Relaxed structures from a DFT study of Pb on S's site in free-standing monolayer 2H-WS2

They can include metastable forms and reference structures, such as a clean host or a free molecule. Learned potentials proposed many of the starting structures, and made any amorphous part.

A slab (PbS71W36, charge +2), relaxed in r2SCAN+rVV10:
108
Lattice="19.0199 0 0 -9.5099 16.4717 0 0 0 19" pbc="T T F"
S 0.001 1.829 7.334
S 3.182 1.849 7.438
S 15.843 1.85 7.438
S -1.606 4.571 7.437
S 1.61 4.571 7.437
S -7.936 15.535 7.438
S 7.94 15.536 7.437
S 6.342 1.84 7.511
S 9.512 1.836 7.521
S 12.682 1.839 7.51
S 4.768 4.579 7.508
S 7.93 4.577 7.526
S 11.094 4.577 7.526
S 14.257 4.579 7.509
S -3.178 7.314 7.51
S 0.002 7.324 7.492
S 3.182 7.314 7.509
S 6.347 7.319 7.525
S 9.512 7.319 7.532
S 12.677 7.319 7.526
S -4.759 10.06 7.521
S -1.587 10.063 7.509
S 1.591 10.063 7.509
S 4.763 10.061 7.521
S 7.929 10.06 7.525
S 11.095 10.06 7.526
S -6.348 12.803 7.511
S -3.171 12.806 7.51
S 0.002 12.81 7.511
S 3.175 12.807 7.509
S 6.351 12.804 7.51
S 9.512 12.797 7.509
S -4.747 15.552 7.493
S -1.581 15.559 7.51
S 1.586 15.559 7.51
S 4.752 15.553 7.492
W 0.002 0.063 8.934
W -1.528 2.711 8.936
W 1.531 2.711 8.935
W 3.139 0.018 9.012
W 15.886 0.018 9.013
W 0.002 5.449 9.012
W 6.335 0.004 9.066
W 9.512 0.001 9.078
W 12.689 0.004 9.066
W 4.738 2.748 9.063
W 7.923 2.746 9.086
W 11.102 2.746 9.086
W 14.286 2.747 9.063
W 3.166 5.47 9.061
W 6.343 5.489 9.087
W 9.512 5.489 9.095
W 12.682 5.489 9.087
W 15.859 5.47 9.062
W -4.753 8.229 9.085
W -1.585 8.224 9.066
W 1.588 8.224 9.065
W 4.757 8.229 9.085
W 7.927 8.234 9.094
W 11.097 8.234 9.095
W -6.342 10.982 9.086
W -3.17 10.978 9.077
W 0.002 10.975 9.072
W 3.174 10.978 9.077
W 6.346 10.982 9.085
W 9.512 10.978 9.087
W -4.762 13.728 9.066
W -1.587 13.727 9.072
W 1.591 13.727 9.072
W 4.766 13.728 9.066
W 7.94 13.739 9.062
W 11.084 13.739 9.063
S 3.076 1.82 10.572
S 6.32 1.827 10.634
S 9.512 1.826 10.646
S 12.705 1.827 10.634
S 15.949 1.822 10.572
S -1.529 4.493 10.571
S 1.533 4.494 10.571
S 4.744 4.567 10.634
S 14.281 4.566 10.634
S -3.155 7.3 10.633
S 0.002 7.277 10.605
S 3.159 7.3 10.633
S -4.751 10.065 10.646
S -1.581 10.054 10.634
S 1.585 10.054 10.634
S 4.755 10.065 10.646
S -6.348 12.829 10.634
S -3.175 12.816 10.635
S 0.002 12.809 10.634
S 3.179 12.816 10.634
S 6.352 12.83 10.633
S 9.512 12.824 10.635
S -7.964 15.642 10.571
S -4.788 15.575 10.606
S -1.592 15.558 10.635
S 1.596 15.558 10.635
S 4.792 15.576 10.606
S 7.969 15.642 10.571
S 7.923 4.57 10.655
S 11.101 4.57 10.655
S 6.337 7.317 10.654
S 9.512 7.319 10.66
S 12.687 7.317 10.655
S 7.926 10.069 10.655
S 11.098 10.069 10.655
Pb 0.02 1.799 11.666

A slab (PbS71W36, charge +2, net moment 2 μB), relaxed in r2SCAN+rVV10:
108
Lattice="19.0199 0 0 -9.5099 16.4717 0 0 0 19" pbc="T T F"
S -0.013 1.839 7.399
S 3.183 1.843 7.451
S 6.343 1.837 7.503
S 9.508 1.834 7.512
S 12.674 1.834 7.501
S 15.83 1.836 7.451
S -1.599 4.588 7.453
S 1.592 4.555 7.478
S 4.754 4.58 7.518
S 7.92 4.581 7.522
S 11.085 4.581 7.514
S 14.251 4.584 7.495
S -3.177 7.323 7.503
S 0.005 7.315 7.507
S 3.175 7.303 7.528
S 6.338 7.322 7.535
S 9.502 7.326 7.529
S 12.671 7.327 7.515
S -4.76 10.066 7.514
S -1.581 10.061 7.511
S 1.595 10.057 7.523
S 4.763 10.061 7.537
S 7.924 10.069 7.535
S 11.088 10.069 7.524
S -6.346 12.806 7.505
S -3.165 12.804 7.504
S 0.009 12.805 7.513
S 3.183 12.806 7.523
S 6.358 12.816 7.528
S 9.506 12.812 7.52
S -7.931 15.541 7.453
S -4.741 15.548 7.482
S -1.576 15.555 7.503
S 1.591 15.555 7.51
S 4.761 15.554 7.505
S 7.947 15.561 7.478
W 3.162 0.006 9.019
W 15.872 0.028 9.037
W 0.051 0.069 8.979
W -1.582 2.739 8.973
W 1.558 2.665 8.978
W 14.268 2.752 9.049
W -0.012 5.456 9.038
W 6.341 0 9.056
W 9.514 0.001 9.068
W 12.688 0.006 9.065
W 4.746 2.74 9.062
W 7.921 2.745 9.075
W 11.095 2.747 9.071
W 3.159 5.461 9.079
W 6.336 5.487 9.089
W 9.506 5.492 9.084
W 12.674 5.494 9.071
W 15.845 5.483 9.05
W -1.586 8.225 9.066
W 1.585 8.22 9.08
W 4.752 8.227 9.097
W 7.922 8.238 9.096
W 11.092 8.239 9.085
W 14.263 8.234 9.073
W -6.342 10.985 9.077
W -3.169 10.977 9.07
W 0.004 10.974 9.075
W 3.175 10.978 9.088
W 6.346 10.988 9.097
W 9.512 10.987 9.09
W -7.926 13.739 9.064
W -4.755 13.726 9.057
W -1.583 13.725 9.065
W 1.592 13.726 9.075
W 4.768 13.734 9.079
W 7.944 13.752 9.08
S 3.123 1.8 10.593
S 6.329 1.821 10.625
S 9.511 1.828 10.632
S 12.693 1.835 10.623
S 15.894 1.841 10.592
S -1.572 4.527 10.592
S 1.527 4.474 10.592
S 4.744 4.557 10.639
S 7.923 4.568 10.644
S 11.097 4.573 10.637
S 14.267 4.573 10.619
S -3.167 7.305 10.625
S -0.006 7.285 10.618
S 3.156 7.294 10.646
S 9.511 7.32 10.649
S 12.683 7.319 10.638
S -4.753 10.066 10.634
S -1.585 10.055 10.63
S 1.583 10.055 10.641
S 11.1 10.072 10.646
S -6.338 12.827 10.627
S -3.171 12.814 10.624
S 0.001 12.811 10.63
S 3.178 12.819 10.64
S 6.356 12.838 10.646
S 9.52 12.832 10.641
S -7.925 15.618 10.593
S -4.768 15.565 10.603
S -1.588 15.557 10.623
S 1.594 15.562 10.629
S 4.782 15.579 10.617
S 7.981 15.659 10.592
S 6.337 7.314 10.656
S 4.756 10.066 10.654
S 7.929 10.073 10.656
Pb -0.051 1.866 11.601

A slab (PbS71W36, net moment 2 μB), relaxed in r2SCAN+rVV10:
108
Lattice="19.0199 0 0 -9.5099 16.4717 0 0 0 19" pbc="T T F"
S 0.001 1.83 7.495
S 3.179 1.831 7.509
S 6.343 1.833 7.542
S 9.51 1.832 7.549
S 12.678 1.833 7.542
S 15.842 1.832 7.51
S -1.59 4.583 7.509
S 1.59 4.582 7.509
S 4.76 4.578 7.541
S 14.261 4.578 7.541
S -3.173 7.321 7.542
S 0.001 7.325 7.536
S 3.174 7.321 7.542
S -4.756 10.064 7.549
S -1.585 10.067 7.544
S 1.587 10.067 7.544
S 4.757 10.065 7.549
S -6.341 12.807 7.542
S -3.169 12.809 7.544
S 0.001 12.811 7.545
S 3.171 12.81 7.544
S 6.342 12.808 7.542
S 9.511 12.806 7.542
S -7.921 15.548 7.509
S 7.923 15.549 7.51
S -4.751 15.554 7.536
S -1.583 15.557 7.544
S 1.584 15.557 7.544
S 4.753 15.554 7.536
S 7.927 4.576 7.551
S 11.094 4.576 7.551
S 6.342 7.321 7.551
S 9.51 7.32 7.554
S 12.679 7.321 7.551
S 7.926 10.064 7.551
S 11.095 10.064 7.551
W 0.001 0.017 9.043
W -1.57 2.737 9.044
W 1.571 2.737 9.043
W 3.16 0.006 9.081
W 6.339 0.001 9.102
W 9.51 0 9.109
W 12.683 0.001 9.103
W 15.862 0.007 9.082
W 4.749 2.745 9.096
W 7.923 2.744 9.112
W 11.097 2.745 9.112
W 14.272 2.745 9.096
W -3.167 5.485 9.096
W 0 5.478 9.082
W 3.167 5.485 9.096
W 6.339 5.49 9.112
W 9.51 5.49 9.116
W 12.681 5.49 9.112
W -4.753 8.234 9.112
W -1.585 8.234 9.103
W 1.586 8.234 9.103
W 4.754 8.234 9.112
W 7.925 8.236 9.116
W 11.096 8.235 9.116
W -6.34 10.982 9.112
W -3.169 10.98 9.109
W 0.001 10.98 9.107
W 3.171 10.981 9.109
W 6.341 10.983 9.112
W 9.511 10.982 9.112
W -7.927 13.732 9.096
W -4.756 13.727 9.103
W -1.585 13.726 9.107
W 1.587 13.727 9.107
W 4.758 13.727 9.103
W 7.929 13.732 9.097
S 3.13 1.827 10.642
S 15.891 1.827 10.643
S -1.562 4.542 10.643
S 1.562 4.542 10.643
S -7.942 15.593 10.642
S 7.944 15.594 10.643
S 6.328 1.828 10.666
S 9.51 1.828 10.673
S 12.692 1.829 10.667
S 4.747 4.57 10.664
S 7.923 4.573 10.676
S 11.098 4.573 10.676
S 14.274 4.571 10.664
S -3.163 7.311 10.667
S 0.001 7.307 10.656
S 3.164 7.311 10.666
S 6.337 7.319 10.676
S 9.51 7.32 10.679
S 12.684 7.319 10.676
S -4.753 10.066 10.674
S -1.583 10.062 10.669
S 1.585 10.062 10.669
S 4.755 10.067 10.674
S 7.925 10.069 10.676
S 11.096 10.069 10.676
S -6.344 12.821 10.667
S -3.172 12.813 10.669
S 0.001 12.811 10.67
S 3.174 12.814 10.669
S 6.346 12.821 10.667
S 9.511 12.82 10.664
S -4.767 15.563 10.655
S -1.588 15.557 10.669
S 1.589 15.557 10.669
S 4.769 15.563 10.655
Pb 0.002 1.831 11.505

A slab (PbS71W36), relaxed in r2SCAN+rVV10:
108
Lattice="19.0199 0 0 -9.5099 16.4717 0 0 0 19" pbc="T T F"
S 0.023 1.846 7.48
S 3.204 1.832 7.504
S 6.357 1.83 7.532
S 9.514 1.831 7.54
S 12.672 1.833 7.534
S 15.826 1.833 7.492
S -1.576 4.541 7.541
S 1.603 4.599 7.508
S 4.779 4.59 7.523
S 7.944 4.583 7.543
S -0.004 7.312 7.549
S 3.179 7.332 7.535
S 6.356 7.334 7.545
S 1.577 10.061 7.545
S 4.759 10.068 7.544
S -0.015 12.801 7.547
S 3.158 12.8 7.533
S 6.341 12.804 7.537
S -1.591 15.549 7.543
S 1.57 15.549 7.532
S 4.728 15.54 7.51
S 7.92 15.538 7.497
S -7.951 15.583 7.542
S -4.761 15.554 7.546
S 11.107 4.583 7.555
S 14.275 4.58 7.559
S -3.169 7.299 7.573
S 9.526 7.331 7.562
S 12.689 7.324 7.575
S -4.761 10.062 7.58
S -1.596 10.054 7.565
S 7.938 10.075 7.558
S 11.102 10.074 7.576
S -6.358 12.823 7.574
S -3.184 12.805 7.564
S 9.519 12.82 7.562
W 18.918 0.073 9.045
W 17.435 2.62 9.042
W 1.616 2.754 9.043
W 3.17 0.04 9.09
W 6.338 0.004 9.102
W 7.933 2.748 9.102
W 11.097 2.743 9.107
W 14.266 2.731 9.098
W 4.772 2.756 9.08
W -3.152 5.457 9.123
W 0.033 5.465 9.092
W 3.188 5.495 9.082
W 6.355 5.499 9.1
W 9.52 5.494 9.117
W 12.689 5.485 9.127
W -4.747 8.227 9.141
W -1.581 8.22 9.125
W 1.588 8.229 9.105
W 4.761 8.24 9.105
W 7.933 8.243 9.119
W 11.103 8.241 9.136
W -6.343 10.993 9.142
W -3.173 10.978 9.132
W -0.004 10.974 9.115
W 3.166 10.977 9.103
W 6.34 10.985 9.11
W 9.511 10.993 9.13
W -4.765 13.737 9.124
W -1.592 13.725 9.114
W 1.577 13.721 9.099
W 4.745 13.72 9.089
W 7.916 13.737 9.102
W -7.944 13.761 9.126
W -0.005 16.469 9.101
W 3.159 16.466 9.087
W 6.323 16.464 9.061
S 15.861 1.78 10.649
S 3.17 1.855 10.646
S -1.524 4.46 10.635
S 1.607 4.552 10.646
S 4.767 4.58 10.65
S 4.747 15.553 10.641
S 7.89 15.6 10.649
S -7.989 15.671 10.635
S 6.34 1.837 10.658
S 9.511 1.826 10.666
S 12.682 1.816 10.66
S 14.278 4.55 10.679
S 7.93 4.576 10.669
S 11.1 4.566 10.68
S -3.151 7.29 10.692
S 0.013 7.293 10.667
S 3.176 7.313 10.661
S 6.343 7.323 10.671
S 9.512 7.321 10.687
S 12.686 7.313 10.698
S -4.754 10.066 10.7
S -1.58 10.056 10.686
S 1.587 10.058 10.67
S 4.753 10.068 10.669
S 7.92 10.075 10.683
S 11.092 10.075 10.699
S -6.355 12.843 10.693
S -3.174 12.819 10.685
S -0.001 12.81 10.671
S 3.165 12.81 10.659
S 6.329 12.822 10.663
S 9.496 12.838 10.683
S -4.769 15.58 10.666
S -1.59 15.561 10.668
S 1.582 15.553 10.658
Pb 0.101 1.893 11.52

A slab (PbS71W36, charge +1, net moment 1 μB), relaxed in r2SCAN+rVV10:
108
Lattice="19.0199 0 0 -9.5099 16.4717 0 0 0 19" pbc="T T F"
S -0.007 1.845 7.416
S 3.194 1.839 7.464
S 6.35 1.835 7.518
S 9.509 1.832 7.527
S 12.668 1.833 7.517
S 15.822 1.836 7.464
S -1.599 4.583 7.478
S 1.595 4.565 7.492
S 4.76 4.585 7.531
S 7.924 4.583 7.538
S 11.087 4.583 7.533
S 14.251 4.586 7.517
S -3.177 7.321 7.53
S 0.003 7.315 7.53
S 3.177 7.31 7.545
S 9.505 7.329 7.55
S 12.672 7.329 7.54
S -4.76 10.066 7.541
S -1.584 10.059 7.536
S 1.592 10.057 7.543
S 11.089 10.071 7.55
S -6.348 12.808 7.534
S -3.167 12.802 7.528
S 0.006 12.802 7.533
S 3.178 12.803 7.539
S 6.355 12.814 7.547
S 9.508 12.812 7.545
S -7.937 15.547 7.481
S -4.742 15.546 7.506
S 4.754 15.549 7.518
S -1.578 15.551 7.521
S 1.586 15.551 7.525
S 7.946 15.558 7.495
S 6.341 7.327 7.551
S 4.763 10.063 7.555
S 7.926 10.071 7.556
W 3.163 0.013 9.042
W 0.03 0.082 9
W 1.577 2.674 8.993
W 17.429 2.715 8.989
W 6.343 0 9.076
W 9.512 -0.001 9.087
W 12.683 0.003 9.081
W 15.864 0.025 9.052
W 4.753 2.742 9.075
W 7.925 2.746 9.092
W 11.093 2.747 9.09
W 14.263 2.749 9.067
W -0.007 5.453 9.06
W 3.165 5.466 9.093
W 6.34 5.49 9.106
W 9.508 5.493 9.105
W 12.674 5.493 9.095
W 15.846 5.478 9.077
W -1.586 8.223 9.094
W 1.586 8.221 9.102
W 4.754 8.23 9.116
W 7.924 8.24 9.118
W 11.093 8.24 9.112
W 14.263 8.233 9.102
W -6.342 10.986 9.107
W -3.169 10.977 9.098
W 0.002 10.973 9.1
W 3.173 10.977 9.109
W 6.345 10.989 9.119
W 9.511 10.989 9.117
W -7.929 13.745 9.093
W -4.755 13.727 9.085
W -1.583 13.723 9.089
W 1.589 13.725 9.095
W 4.763 13.731 9.097
W 7.94 13.752 9.102
S 3.137 1.809 10.613
S 6.333 1.824 10.644
S 12.688 1.832 10.643
S 15.881 1.832 10.612
S -1.566 4.509 10.611
S 1.54 4.48 10.611
S 14.266 4.569 10.643
S -0.003 7.283 10.643
S -7.935 15.634 10.614
S -4.767 15.569 10.627
S -1.587 15.557 10.647
S 4.775 15.577 10.636
S 7.967 15.658 10.613
S 9.511 1.827 10.653
S 4.749 4.559 10.655
S 7.924 4.569 10.665
S 11.096 4.572 10.661
S -3.166 7.301 10.654
S 3.16 7.295 10.666
S 6.338 7.315 10.678
S 9.511 7.32 10.676
S 12.682 7.318 10.667
S -4.753 10.066 10.665
S -1.584 10.055 10.66
S 1.583 10.055 10.666
S 4.755 10.066 10.677
S 7.927 10.073 10.683
S 11.099 10.073 10.676
S -6.34 12.831 10.657
S -3.171 12.815 10.653
S 0.001 12.81 10.656
S 3.175 12.818 10.663
S 6.35 12.837 10.668
S 9.516 12.834 10.668
S 1.591 15.56 10.65
Pb -0.029 1.893 11.584

A slab (PbS71W36, charge +1, net moment 3 μB), relaxed in r2SCAN+rVV10:
108
Lattice="19.0199 0 0 -9.5099 16.4717 0 0 0 19" pbc="T T F"
S 0.001 1.833 7.482
S 3.181 1.829 7.494
S 6.34 1.833 7.526
S 9.51 1.835 7.532
S 12.68 1.833 7.525
S 15.84 1.829 7.494
S -1.587 4.581 7.493
S 1.587 4.58 7.494
S 4.758 4.58 7.525
S 7.928 4.575 7.534
S 11.092 4.576 7.534
S 14.263 4.579 7.525
S -3.176 7.319 7.526
S 0 7.327 7.518
S 3.175 7.319 7.525
S 6.339 7.32 7.534
S 9.51 7.324 7.537
S 12.681 7.32 7.534
S -4.756 10.067 7.532
S -1.584 10.065 7.527
S 1.584 10.066 7.527
S 4.757 10.068 7.531
S 7.927 10.064 7.534
S 11.093 10.064 7.534
S -6.34 12.807 7.526
S -3.171 12.808 7.528
S 0 12.814 7.528
S 3.171 12.809 7.527
S 6.34 12.808 7.525
S 9.511 12.81 7.525
S -7.923 15.549 7.496
S 7.925 15.549 7.496
S -4.75 15.557 7.52
S -1.581 15.556 7.528
S 1.581 15.557 7.527
S 4.751 15.557 7.519
W 0.001 0.023 9.03
W -1.574 2.733 9.026
W 1.576 2.733 9.026
W 3.157 0.004 9.066
W 6.343 -0.001 9.086
W 9.51 0.006 9.092
W 12.677 -0.001 9.085
W 15.864 0.004 9.065
W 7.919 2.743 9.095
W 11.102 2.743 9.094
W 4.749 2.751 9.081
W 14.272 2.75 9.08
W -3.161 5.481 9.079
W 0 5.484 9.064
W 3.161 5.481 9.079
W 6.344 5.487 9.094
W 9.51 5.496 9.098
W 12.677 5.487 9.094
W -4.753 8.24 9.094
W -1.59 8.23 9.085
W 1.589 8.23 9.085
W 4.753 8.24 9.093
W 7.92 8.234 9.098
W 11.1 8.233 9.098
W -3.165 10.977 9.092
W 0 10.986 9.089
W 3.165 10.978 9.091
W 6.345 10.981 9.094
W 9.51 10.988 9.094
W 12.675 10.98 9.095
W -7.923 13.73 9.08
W -4.756 13.733 9.086
W -1.59 13.724 9.09
W 1.59 13.724 9.089
W 4.757 13.734 9.085
W 7.924 13.731 9.08
S 3.129 1.826 10.626
S 12.693 1.828 10.65
S 15.891 1.825 10.626
S -1.557 4.538 10.626
S 1.557 4.538 10.625
S 4.747 4.574 10.647
S 14.275 4.573 10.647
S -3.165 7.309 10.649
S 0 7.308 10.638
S 3.165 7.31 10.648
S -6.342 12.821 10.649
S 6.342 12.822 10.648
S 9.51 12.824 10.646
S -7.944 15.596 10.626
S -4.765 15.566 10.638
S 4.767 15.566 10.637
S 7.946 15.596 10.625
S 6.327 1.829 10.65
S 9.51 1.832 10.656
S 7.925 4.573 10.658
S 11.096 4.573 10.658
S 6.334 7.319 10.657
S 9.51 7.324 10.661
S 12.685 7.318 10.658
S -4.753 10.069 10.655
S -1.581 10.06 10.651
S 1.582 10.061 10.65
S 4.753 10.069 10.654
S 7.926 10.069 10.658
S 11.093 10.068 10.658
S -3.174 12.812 10.651
S 0.001 12.814 10.652
S 3.175 12.813 10.65
S -1.586 15.557 10.651
S 1.587 15.557 10.651
Pb 0.002 1.837 11.518

A slab (PbS71W36, charge +2), relaxed in HSE06:
108
Lattice="18.9535 0 0 -9.4768 16.4142 0 0 0 19" pbc="T T F"
S -0.001 1.825 7.326
S 3.168 1.846 7.423
S 15.787 1.847 7.424
S -1.604 4.556 7.424
S 1.602 4.555 7.424
S -7.912 15.484 7.423
S 7.911 15.485 7.423
S 6.317 1.836 7.493
S 9.477 1.832 7.502
S 12.636 1.835 7.493
S 4.747 4.565 7.493
S 7.9 4.564 7.507
S 11.054 4.564 7.507
S 14.206 4.565 7.493
S -3.169 7.29 7.493
S 0 7.3 7.474
S 3.168 7.289 7.493
S 6.322 7.296 7.507
S 9.477 7.296 7.513
S 12.631 7.296 7.507
S -4.745 10.028 7.502
S -1.584 10.03 7.491
S 1.584 10.03 7.491
S 4.745 10.027 7.502
S 7.899 10.027 7.507
S 11.054 10.027 7.507
S -6.328 12.762 7.493
S -3.162 12.764 7.491
S 0 12.767 7.491
S 3.162 12.764 7.491
S 6.328 12.762 7.493
S 9.477 12.756 7.493
S -4.733 15.5 7.474
S -1.578 15.507 7.49
S 1.579 15.507 7.491
S 4.734 15.5 7.474
W 0 0.062 8.918
W -1.526 2.706 8.922
W 1.527 2.704 8.919
W 3.126 0.019 8.992
W 6.311 0.006 9.043
W 12.643 0.006 9.043
W 15.827 0.02 8.993
W 4.72 2.74 9.043
W 14.234 2.74 9.043
W -0.001 5.433 8.993
W 3.152 5.453 9.043
W 15.8 5.454 9.043
W -1.581 8.198 9.043
W 1.581 8.197 9.043
W 0 10.939 9.048
W -4.747 13.682 9.043
W -1.583 13.681 9.048
W 1.583 13.681 9.048
W 4.747 13.683 9.043
W 7.91 13.694 9.042
W 11.043 13.693 9.043
W 9.477 0.003 9.054
W 7.893 2.738 9.062
W 11.061 2.738 9.062
W 6.318 5.472 9.065
W 9.477 5.472 9.071
W 12.636 5.472 9.065
W 4.738 8.202 9.063
W 7.897 8.208 9.071
W 11.056 8.208 9.071
W 14.215 8.202 9.062
W -3.161 10.942 9.054
W 3.161 10.942 9.054
W 6.322 10.946 9.062
W 9.476 10.943 9.065
W 12.631 10.946 9.063
S 3.067 1.814 10.55
S -1.527 4.485 10.55
S 1.525 4.483 10.549
S -7.935 15.588 10.55
S 7.936 15.588 10.549
S 6.297 1.822 10.607
S 9.477 1.822 10.618
S 12.656 1.822 10.608
S 15.886 1.816 10.55
S 4.727 4.553 10.61
S 7.894 4.556 10.627
S 11.06 4.556 10.627
S 14.227 4.553 10.611
S -3.147 7.278 10.608
S 0 7.256 10.58
S 3.147 7.278 10.608
S 6.313 7.294 10.627
S 9.477 7.296 10.632
S 12.64 7.294 10.627
S -4.736 10.032 10.618
S -1.577 10.022 10.607
S 1.577 10.022 10.607
S 4.736 10.032 10.618
S 7.896 10.036 10.627
S 11.057 10.036 10.627
S -6.327 12.786 10.608
S -3.165 12.773 10.606
S 0 12.767 10.605
S 3.166 12.773 10.607
S 6.327 12.786 10.607
S 9.476 12.78 10.61
S -4.771 15.522 10.579
S -1.588 15.505 10.606
S 1.588 15.505 10.607
S 4.772 15.522 10.58
Pb 0.043 1.786 11.674

A slab (PbS71W36, charge +1, net moment 1 μB), relaxed in HSE06:
108
Lattice="18.9535 0 0 -9.4768 16.4142 0 0 0 19" pbc="T T F"
S -0.009 1.838 7.413
S 3.18 1.836 7.456
S 6.326 1.829 7.506
S 9.475 1.826 7.514
S 12.625 1.827 7.505
S 15.768 1.83 7.456
S 1.588 4.544 7.487
S -1.594 4.568 7.469
S 4.741 4.568 7.521
S 7.895 4.567 7.525
S 11.048 4.567 7.52
S 14.201 4.57 7.506
S -3.166 7.295 7.517
S 0.003 7.288 7.519
S 3.164 7.282 7.534
S 6.317 7.3 7.538
S 9.471 7.304 7.535
S 12.627 7.303 7.525
S -4.744 10.031 7.525
S -1.578 10.024 7.521
S 1.587 10.022 7.529
S 4.746 10.028 7.541
S 7.897 10.036 7.542
S 11.049 10.037 7.534
S -6.327 12.764 7.519
S -3.156 12.758 7.513
S 0.006 12.758 7.519
S 3.167 12.759 7.526
S 6.334 12.771 7.535
S 9.473 12.77 7.532
S -7.912 15.493 7.472
S -4.726 15.492 7.492
S -1.572 15.497 7.507
S 1.581 15.497 7.512
S 4.738 15.496 7.508
S 7.92 15.506 7.489
W 3.154 0.011 9.026
W 15.809 0.025 9.039
W 0.033 0.079 8.991
W 1.57 2.663 8.985
W 17.366 2.712 8.979
W -0.008 5.435 9.047
W 6.32 0 9.058
W 9.479 -0.001 9.069
W 12.638 0.004 9.065
W 4.736 2.732 9.061
W 7.896 2.736 9.075
W 11.054 2.738 9.073
W 14.212 2.74 9.053
W 3.152 5.446 9.08
W 6.317 5.47 9.089
W 9.474 5.474 9.086
W 12.629 5.475 9.077
W 15.79 5.461 9.061
W -1.581 8.195 9.076
W 1.579 8.193 9.085
W 4.736 8.201 9.098
W 7.895 8.211 9.099
W 11.053 8.212 9.091
W 14.213 8.205 9.082
W -6.321 10.948 9.086
W -3.158 10.939 9.078
W 0.002 10.935 9.081
W 3.162 10.939 9.091
W 6.322 10.951 9.1
W 9.477 10.951 9.097
W -7.902 13.696 9.076
W -4.739 13.679 9.065
W -1.578 13.676 9.07
W 1.584 13.677 9.076
W 4.746 13.684 9.081
W 7.912 13.704 9.087
S 3.13 1.799 10.596
S 6.312 1.817 10.623
S 9.477 1.821 10.63
S 12.642 1.826 10.622
S 15.822 1.827 10.595
S -1.565 4.501 10.595
S 1.534 4.466 10.596
S 4.734 4.543 10.636
S 7.897 4.553 10.642
S 11.056 4.557 10.638
S 14.214 4.555 10.622
S -3.157 7.279 10.631
S -0.005 7.26 10.623
S 3.148 7.271 10.646
S 12.636 7.294 10.643
S -4.737 10.032 10.64
S -1.579 10.021 10.636
S 1.577 10.021 10.643
S -6.317 12.784 10.633
S -3.16 12.77 10.628
S 0 12.766 10.633
S 3.163 12.773 10.64
S 6.327 12.791 10.647
S 9.483 12.787 10.647
S -4.749 15.512 10.604
S -1.582 15.502 10.623
S 1.585 15.506 10.628
S 4.757 15.522 10.615
S -7.901 15.574 10.596
S 7.938 15.601 10.596
S 6.316 7.29 10.655
S 9.477 7.295 10.651
S 4.738 10.031 10.654
S 7.899 10.038 10.658
S 11.059 10.038 10.651
Pb -0.03 1.89 11.587

A slab (PbS71W36, net moment 2 μB), relaxed in HSE06:
108
Lattice="18.9535 0 0 -9.4768 16.4142 0 0 0 19" pbc="T T F"
S 0 1.824 7.493
S 3.166 1.826 7.504
S 6.319 1.827 7.531
S 9.477 1.826 7.537
S 12.634 1.827 7.531
S 15.788 1.826 7.504
S -1.585 4.565 7.504
S 1.585 4.565 7.504
S 4.741 4.561 7.532
S 7.898 4.56 7.538
S 11.055 4.56 7.538
S 14.212 4.561 7.532
S -3.162 7.295 7.531
S 0 7.297 7.526
S 3.162 7.295 7.531
S 6.319 7.296 7.538
S 9.477 7.295 7.541
S 12.635 7.295 7.538
S -4.74 10.03 7.537
S -1.58 10.032 7.532
S 1.581 10.032 7.532
S 4.74 10.03 7.537
S 7.898 10.03 7.538
S 11.056 10.029 7.538
S -6.319 12.764 7.531
S -3.159 12.765 7.532
S 0 12.767 7.532
S 3.159 12.765 7.532
S 6.32 12.764 7.531
S 9.477 12.763 7.532
S -7.895 15.495 7.504
S -4.737 15.501 7.526
S -1.579 15.503 7.532
S 1.579 15.503 7.532
S 4.737 15.501 7.527
S 7.896 15.495 7.504
W 0 0.014 9.036
W -1.567 2.729 9.036
W 1.567 2.729 9.036
W 3.148 0.006 9.07
W 6.316 0.001 9.087
W 9.477 0 9.092
W 12.637 0.001 9.087
W 15.806 0.006 9.07
W 4.733 2.736 9.083
W 7.895 2.735 9.095
W 11.058 2.735 9.095
W 14.22 2.736 9.083
W -3.157 5.467 9.083
W 0 5.46 9.07
W 3.156 5.467 9.083
W 6.317 5.471 9.095
W 9.477 5.471 9.098
W 12.636 5.471 9.095
W -4.737 8.206 9.095
W -1.58 8.205 9.087
W 1.58 8.205 9.087
W 4.737 8.206 9.095
W 7.897 8.207 9.098
W 11.057 8.207 9.098
W -6.318 10.944 9.095
W -3.159 10.943 9.092
W 0 10.942 9.09
W 3.159 10.943 9.092
W 6.319 10.944 9.095
W 9.477 10.943 9.095
W -7.9 13.683 9.083
W -4.74 13.679 9.087
W -1.58 13.679 9.09
W 1.58 13.679 9.09
W 4.741 13.679 9.087
W 7.901 13.683 9.083
S 3.124 1.82 10.628
S 6.308 1.822 10.647
S 12.645 1.823 10.647
S 15.83 1.82 10.628
S -1.559 4.531 10.628
S 1.558 4.531 10.628
S 4.732 4.556 10.645
S 14.221 4.556 10.645
S -3.153 7.288 10.647
S 0 7.283 10.636
S 3.153 7.288 10.647
S -1.578 10.028 10.647
S 1.579 10.028 10.648
S -6.321 12.775 10.647
S -3.161 12.769 10.647
S 0 12.767 10.647
S 3.161 12.769 10.647
S 6.322 12.775 10.647
S 9.477 12.773 10.645
S -7.911 15.534 10.628
S -4.749 15.508 10.636
S -1.582 15.503 10.647
S 1.583 15.503 10.647
S 4.749 15.508 10.636
S 7.912 15.535 10.628
S 9.477 1.822 10.651
S 7.895 4.558 10.654
S 11.058 4.558 10.654
S 6.315 7.294 10.654
S 9.477 7.295 10.656
S 12.638 7.294 10.654
S -4.737 10.031 10.651
S 4.737 10.032 10.651
S 7.897 10.033 10.654
S 11.057 10.033 10.654
Pb 0 1.825 11.507
